Relaxed crystal structures

Dy2TiAl3 (R-3m), relaxed in r2SCAN:
{"group": "R-3m", "cell": {"a": 5.65, "c": 13.509}, "sites": [["Dy", "6c", 0, 0, 0.3721], ["Ti", "3a", 0, 0, 0], ["Al", "9d", 0.5, 0, 0.5]]}

Dy4RhAl (F-43m), relaxed in r2SCAN:
{"group": "F-43m", "cell": {"a": 13.419}, "sites": [["Dy", "24g", 0.563, 0.25, 0.25], ["Dy", "24f", 0.1925, 0, 0], ["Dy", "16e", 0.3516, 0.3516, 0.3516], ["Rh", "16e", 0.1422, 0.1422, 0.1422], ["Al", "16e", 0.5771, 0.5771, 0.5771]]}

La2DyAl (P4/mmm), relaxed in r2SCAN:
{"group": "P4/mmm", "cell": {"a": 4.827, "c": 5.062}, "sites": [["Al", "1a", 0, 0, 0], ["Dy", "1c", 0.5, 0.5, 0], ["La", "2e", 0, 0.5, 0.5]]}

La2DyAl (I4/mmm), no spin, relaxed in r2SCAN:
{"group": "I4/mmm", "cell": {"a": 6.836, "c": 10.09}, "sites": [["La", "8h", 0.2633, 0.2633, 0], ["Dy", "4e", 0, 0, 0.235], ["Al", "4d", 0, 0.5, 0.25]]}

La5DyAl2 (Amm2), relaxed in r2SCAN:
{"group": "Amm2", "cell": {"a": 5.396, "b": 7.159, "c": 12.52}, "sites": [["Dy", "2a", 0, 0, 0.178], ["La", "4d", 0, 0.2724, 0.9108], ["Al", "2a", 0, 0, 0.667], ["La", "2b", 0.5, 0, 0.8165], ["La", "4e", 0.5, 0.2774, 0.0849], ["Al", "2b", 0.5, 0, 0.3221]]}

La5DyAl2 (Amm2), relaxed in PBEsol:
{"group": "Amm2", "cell": {"a": 5.352, "b": 6.968, "c": 12.246}, "sites": [["Dy", "2a", 0, 0, 0.178], ["La", "4d", 0, 0.2687, 0.9109], ["Al", "2a", 0, 0, 0.6661], ["La", "2b", 0.5, 0, 0.8163], ["La", "4e", 0.5, 0.2739, 0.0837], ["Al", "2b", 0.5, 0, 0.3225]]}

La5DyAl2 (Pmmn), relaxed in r2SCAN:
{"group": "Pmmn", "origin": 2, "cell": {"a": 5.405, "b": 7.148, "c": 12.518}, "sites": [["La", "2a", 0.25, 0.25, 0.0686], ["La", "4e", 0.25, 0.0237, 0.8346], ["La", "4e", 0.25, 0.5305, 0.3365], ["Dy", "2b", 0.25, 0.75, 0.5715], ["Al", "2a", 0.25, 0.25, 0.5714], ["Al", "2b", 0.25, 0.75, 0.0825]]}

La10Dy2Al3Sn (Pmm2), relaxed in r2SCAN:
{"group": "Pmm2", "cell": {"a": 5.448, "b": 7.106, "c": 12.676}, "sites": [["La", "1a", 0, 0, 0.0686], ["La", "1d", 0.5, 0.5, 0.9315], ["La", "2g", 0, 0.2172, 0.8241], ["La", "2h", 0.5, 0.2788, 0.1816], ["La", "2g", 0, 0.2815, 0.3388], ["La", "2h", 0.5, 0.219, 0.6669], ["Dy", "1b", 0, 0.5, 0.5751], ["Dy", "1c", 0.5, 0, 0.4318], ["Al", "1a", 0, 0, 0.5733], ["Al", "1d", 0.5, 0.5, 0.4325], ["Sn", "1b", 0, 0.5, 0.0837], ["Al", "1c", 0.5, 0, 0.9172]]}

La10Dy2Al3Sn (Pm), relaxed in r2SCAN:
{"group": "Pm", "cell": {"a": 7.06, "b": 5.446, "c": 12.696, "beta": 89.82}, "sites": [["La", "1a", 0.033, 0, 0.0686], ["La", "1a", 0.3041, 0, 0.3331], ["La", "1a", 0.7444, 0, 0.3478], ["La", "1b", 0.3072, 0.5, 0.1947], ["La", "1b", 0.7615, 0.5, 0.1633], ["Dy", "1b", 1.0344, 0.5, 0.4361], ["La", "1a", 0.2279, 0, 0.8147], ["La", "1a", 0.7852, 0, 0.8428], ["Dy", "1a", 0.5001, 0, 0.5747], ["La", "1b", 0.2282, 0.5, 0.6778], ["La", "1b", 0.787, 0.5, 0.6607], ["La", "1b", 0.4968, 0.5, 0.9355], ["Al", "1a", 0.0161, 0, 0.5746], ["Al", "1b", 0.5152, 0.5, 0.4352], ["Sn", "1a", 0.5223, 0, 0.0865], ["Al", "1b", 0.0146, 0.5, 0.9194]]}

La5DyAl2 (P21/m), relaxed in r2SCAN:
{"group": "P2_1/m", "cell": {"a": 6.975, "b": 5.424, "c": 12.847, "beta": 89.52}, "sites": [["La", "2e", 0.7786, 0.25, 0.0615], ["La", "2e", 0.0422, 0.25, 0.3252], ["La", "2e", 0.4798, 0.25, 0.339], ["La", "2e", 0.9553, 0.25, 0.802], ["La", "2e", 0.4958, 0.25, 0.8561], ["Dy", "2e", 0.2348, 0.25, 0.5663], ["Al", "2e", 0.749, 0.25, 0.5672], ["Al", "2e", 0.2581, 0.25, 0.0895]]}

LaDyAl4 (F-43m), relaxed in r2SCAN:
{"group": "F-43m", "cell": {"a": 7.983}, "sites": [["La", "4a", 0, 0, 0], ["Dy", "4c", 0.25, 0.25, 0.25], ["Al", "16e", 0.6249, 0.6249, 0.6249]]}

La10Dy2Al3Sn (Pm), relaxed in r2SCAN:
{"group": "Pm", "cell": {"a": 6.995, "b": 5.446, "c": 12.892, "beta": 89.38}, "sites": [["La", "1a", 0.7786, 0, 0.0615], ["La", "1a", 0.0423, 0, 0.3225], ["La", "1a", 0.4787, 0, 0.3333], ["La", "1a", 0.9571, 0, 0.8031], ["La", "1a", 0.5005, 0, 0.8545], ["Dy", "1a", 0.2327, 0, 0.5637], ["Sn", "1a", 0.7462, 0, 0.5635], ["Al", "1a", 0.2594, 0, 0.0874], ["La", "1b", 0.222, 0.5, 0.9381], ["La", "1b", 0.9607, 0.5, 0.6743], ["La", "1b", 0.5146, 0.5, 0.6628], ["La", "1b", 0.0459, 0.5, 0.1958], ["La", "1b", 0.5031, 0.5, 0.1438], ["Dy", "1b", 0.7669, 0.5, 0.43], ["Al", "1b", 0.2497, 0.5, 0.4315], ["Al", "1b", 0.7431, 0.5, 0.9095]]}

La10Dy2Al3Sn (P4/mmm), relaxed in r2SCAN:
{"group": "P4/mmm", "cell": {"a": 6.979, "c": 10.06}, "sites": [["La", "2e", 0, 0.5, 0.5], ["La", "8r", 0.2484, 0.2484, 0.2448], ["Dy", "2f", 0, 0.5, 0], ["Al", "1a", 0, 0, 0], ["Al", "1b", 0, 0, 0.5], ["Al", "1c", 0.5, 0.5, 0], ["Sn", "1d", 0.5, 0.5, 0.5]]}
